Relaxed structures: R-3m SrCeN2(10-14) on P63mc AlN(11-20)

2 cells of SrCeN2(10-14) on 2 of AlN(11-20), with [20-2-1] along [1-101]; the film is strained by +4.4% and −3.4% in the plane and +0.2% along its normal. The learned potential PET-MAD placed the film on the substrate, for up to three pairs of terminations. DFT then relaxed up to 6 Å on each side of the interface, with the rest of the substrate held and the rest of the film rigid, and the same atoms of each slab alone.

The interface (48 Al, 18 Ce, 84 N and 18 Sr atoms), relaxed in r2SCAN+rVV10:
168
Lattice="4.9718 5.3721 0 -4.9718 5.3721 0 0 0 53.76" pbc="T T F"
N 0.623 4.478 7.022
N -1.865 6.269 7.021
N 3.107 6.269 7.021
N 0.623 9.85 7.022
Al -0.102 0.734 7.192
Al -2.587 4.64 7.189
Al 2.385 4.64 7.189
Al -0.103 6.106 7.192
N 0.591 1.79 8.542
N -1.895 3.582 8.54
Al 0.001 3.568 8.503
N 3.077 3.582 8.54
Al -2.484 7.176 8.504
N 0.591 7.162 8.542
Al 2.488 7.176 8.504
Al 0.001 8.94 8.503
Al -0.009 0.891 10.116
Al -2.494 4.482 10.115
N 0.577 4.468 10.097
Al 2.478 4.482 10.115
N -1.909 6.277 10.097
Al -0.009 6.263 10.116
N 3.063 6.277 10.097
N 0.577 9.84 10.097
N 0.582 1.79 11.649
N -1.904 3.582 11.649
N 3.068 3.582 11.649
N 0.582 7.162 11.649
Al -0.009 3.579 11.651
Al -2.494 7.166 11.652
Al 2.477 7.166 11.652
Al -0.009 8.951 11.651
Al -0.008 0.895 13.198
Al -2.494 4.477 13.198
N 0.58 4.477 13.198
Al 2.478 4.477 13.198
N -1.906 6.267 13.198
Al -0.008 6.267 13.198
N 3.066 6.267 13.198
N 0.58 9.849 13.198
N 0.58 1.791 14.749
N -1.906 3.581 14.749
Al -0.008 3.581 14.749
N 3.066 3.581 14.749
Al -2.494 7.163 14.749
N 0.58 7.163 14.749
Al 2.478 7.163 14.749
Al -0.008 8.954 14.749
Al -0.008 0.895 16.299
Al -2.494 4.477 16.299
N 0.58 4.477 16.299
Al 2.478 4.477 16.299
N -1.906 6.267 16.299
Al -0.008 6.267 16.299
N 3.066 6.267 16.299
N 0.58 9.849 16.299
N 0.58 1.791 17.85
N -1.906 3.581 17.85
Al -0.008 3.581 17.85
N 3.066 3.581 17.85
Al -2.494 7.163 17.85
N 0.58 7.163 17.85
Al 2.478 7.163 17.85
Al -0.008 8.954 17.85
Al -0.009 0.896 19.398
Al -2.496 4.475 19.398
N 0.577 4.477 19.408
Al 2.475 4.477 19.4
N -1.909 6.266 19.406
Al -0.011 6.268 19.399
N 3.065 6.268 19.409
N 0.578 9.849 19.407
N 0.582 1.797 20.94
N -1.905 3.576 20.941
N 3.062 3.582 20.939
N 0.577 7.162 20.939
Al -0.006 3.587 20.968
Al -2.491 7.165 20.964
Al 2.471 7.157 20.968
Al -0.014 8.951 20.963
Al -0.014 0.898 22.476
Al 2.492 4.45 22.516
Al -2.508 4.481 22.472
N 0.591 4.494 22.541
N -1.9 6.246 22.524
N 3.077 6.244 22.534
Al 0 6.287 22.51
N 0.584 9.874 22.518
N 0.582 1.834 23.961
N 3.12 3.503 23.96
N -1.901 3.562 23.955
N 0.638 7.219 23.953
Al -0.026 3.601 24.069
Al -2.494 7.148 24.067
Al 2.468 7.16 24.061
Al -0.006 8.953 24.061
N 0.077 3.949 26.008
N -2.412 6.501 25.953
N 2.856 6.822 26.045
N 0.357 9.574 26.006
Ce 0.212 1.271 26.084
Ce -2.272 4.079 26.088
Sr 2.631 4.196 26.148
Sr 0.148 6.654 26.172
N 0.044 1.173 28.573
N -2.438 3.829 28.586
Sr 0.211 4.033 28.659
Sr -2.28 6.762 28.657
Ce 2.697 6.761 28.696
Ce 0.202 9.404 28.705
N 2.883 4.152 28.863
N 0.387 6.899 28.862
N 2.567 6.59 31.098
N 0.081 9.276 31.098
Sr 0.216 1.377 31.245
Sr -2.27 4.063 31.245
Ce 2.703 4.064 31.249
Ce 0.217 6.75 31.249
N 0.349 4.231 31.396
N -2.137 6.917 31.396
N 2.578 3.915 33.676
N 0.092 6.601 33.676
Ce 0.227 4.076 33.827
Ce -2.259 6.762 33.827
Sr 2.712 6.761 33.822
Sr 0.227 9.447 33.822
N 0.359 1.557 33.974
N -2.127 4.243 33.974
N 0.102 3.927 36.254
N -2.384 6.613 36.254
Ce 0.238 1.401 36.404
Ce -2.248 4.087 36.404
Sr 2.723 4.086 36.4
Sr 0.237 6.772 36.4
N 2.855 6.94 36.551
N 0.369 9.626 36.551
N 0.112 1.252 38.831
N -2.373 3.938 38.831
Sr 0.247 4.097 38.978
Sr -2.239 6.783 38.978
Ce 2.734 6.784 38.982
Ce 0.248 9.47 38.982
N 2.866 4.265 39.129
N 0.38 6.951 39.129
N 2.609 6.635 41.409
N 0.123 9.321 41.409
Sr 0.258 1.423 41.555
Sr -2.228 4.109 41.555
Ce 2.745 4.109 41.56
Ce 0.259 6.795 41.56
N 0.39 4.277 41.707
N -2.096 6.963 41.707
N 2.609 3.942 44
N 0.123 6.628 44
Ce 0.263 4.153 44.14
Ce -2.223 6.839 44.14
Sr 2.744 6.801 44.103
Sr 0.258 9.487 44.103
N 0.391 1.55 44.3
N -2.095 4.236 44.3
N 0.109 4.09 46.442
N -2.377 6.776 46.442
Ce 0.251 1.401 46.607
Ce -2.235 4.087 46.607
N 2.938 7.102 46.642
N 0.452 9.788 46.642
Sr 2.761 4.075 46.76
Sr 0.275 6.761 46.76

The strained slab of R-3m SrCeN2(10-14) alone (18 Ce, 36 N and 18 Sr atoms), relaxed in r2SCAN+rVV10:
72
Lattice="4.9718 5.3721 0 -4.9718 5.3721 0 0 0 34.56" pbc="T T F"
Sr 2.678 4.072 6.933
Sr 0.192 6.758 6.933
N 0.011 3.77 7.047
N -2.476 6.457 7.046
Ce 0.228 1.358 7.065
Ce -2.258 4.044 7.065
N 2.846 6.782 7.221
N 0.36 9.468 7.221
N 0.078 1.216 9.353
N -2.408 3.903 9.353
Ce 2.689 6.702 9.539
Ce 0.204 9.389 9.539
Sr 0.217 4.05 9.57
Sr -2.269 6.736 9.569
N 2.845 4.191 9.679
N 0.359 6.877 9.679
N 2.566 6.582 11.975
N 0.08 9.268 11.975
Sr 0.215 1.369 12.121
Sr -2.271 4.055 12.121
Ce 2.702 4.056 12.125
Ce 0.216 6.742 12.125
N 0.348 4.223 12.272
N -2.138 6.909 12.272
N 2.577 3.907 14.552
N 0.091 6.593 14.552
Ce 0.227 4.067 14.703
Ce -2.259 6.753 14.703
Sr 2.712 6.752 14.698
Sr 0.226 9.438 14.698
N 0.358 1.548 14.85
N -2.128 4.234 14.85
N 0.101 3.918 17.13
N -2.385 6.604 17.13
Ce 0.237 1.392 17.28
Ce -2.249 4.078 17.28
Sr 2.722 4.077 17.276
Sr 0.236 6.764 17.276
N 2.855 6.931 17.427
N 0.369 9.618 17.427
N 0.112 1.243 19.707
N -2.374 3.929 19.707
Sr 0.247 4.089 19.854
Sr -2.239 6.775 19.854
Ce 2.733 6.776 19.858
Ce 0.248 9.462 19.858
N 2.865 4.257 20.005
N 0.379 6.943 20.005
N 2.608 6.627 22.285
N 0.122 9.313 22.285
Sr 0.257 1.414 22.431
Sr -2.229 4.1 22.431
Ce 2.744 4.101 22.436
Ce 0.258 6.787 22.436
N 0.39 4.268 22.583
N -2.096 6.954 22.583
N 2.608 3.934 24.876
N 0.122 6.62 24.876
Ce 0.262 4.145 25.016
Ce -2.224 6.831 25.016
Sr 2.744 6.793 24.979
Sr 0.258 9.478 24.979
N 0.391 1.542 25.176
N -2.095 4.228 25.176
N 0.108 4.082 27.318
N -2.378 6.768 27.318
Ce 0.25 1.393 27.483
Ce -2.236 4.079 27.483
N 2.937 7.093 27.519
N 0.451 9.779 27.519
Sr 2.76 4.067 27.636
Sr 0.275 6.753 27.636
